Relaxed structures from a DFT study of a stack of MoS2, WS2 and MoS2 (bottom to top) in AbA BcB CaC stacking; sites lettered from the bottom, anions in capitals, strained to a common lattice

They can include metastable forms, forms that only their symmetry keeps from distorting, and reference structures, such as a clean host or a free molecule. Many lattices were held, and may come from another functional.

A free-standing sheet (2 Mo, 6 S and 1 W atoms), relaxed in r2SCAN+rVV10:
9
Lattice="2.747 -1.586 0 2.747 1.586 0 0 0 30" pbc="T T F"
S 0 0 7.201
Mo 1.831 0 8.759
S 0 0 10.318
S 1.831 0 13.437
W 3.663 0 15.002
S 1.831 0 16.567
S 3.663 0 19.681
Mo 0 0 21.239
S 3.663 0 22.797

A free-standing sheet (2 Mo, 6 S and 1 W atoms), relaxed in rev-vdW-DF2:
9
Lattice="2.7415 -1.5828 0 2.7415 1.5828 0 0 0 30" pbc="T T F"
S 0 0 7.241
Mo 1.828 0 8.811
S 0 0 10.382
S 1.828 0 13.421
W 3.655 0 15.001
S 1.828 0 16.583
S 3.655 0 19.616
Mo 0 0 21.187
S 3.655 0 22.758

A free-standing sheet (2 Mo, 6 S and 1 W atoms), relaxed in optB86b-vdW:
9
Lattice="2.7398 -1.5818 0 2.7398 1.5818 0 0 0 30" pbc="T T F"
S 0 0 7.221
Mo 1.827 0 8.791
S 0 0 10.363
S 1.827 0 13.419
W 3.653 0 15.001
S 1.827 0 16.583
S 3.653 0 19.636
Mo 0 0 21.207
S 3.653 0 22.778

A free-standing sheet (2 Mo, 6 S and 1 W atoms), relaxed in LDA:
9
Lattice="2.7055 -1.562 0 2.7055 1.562 0 0 0 30" pbc="T T F"
S 0 0 7.399
Mo 1.804 0 8.954
S 0 0 10.512
S 1.804 0 13.434
W 3.607 0 15.002
S 1.804 0 16.572
S 3.607 0 19.486
Mo 0 0 21.042
S 3.607 0 22.598
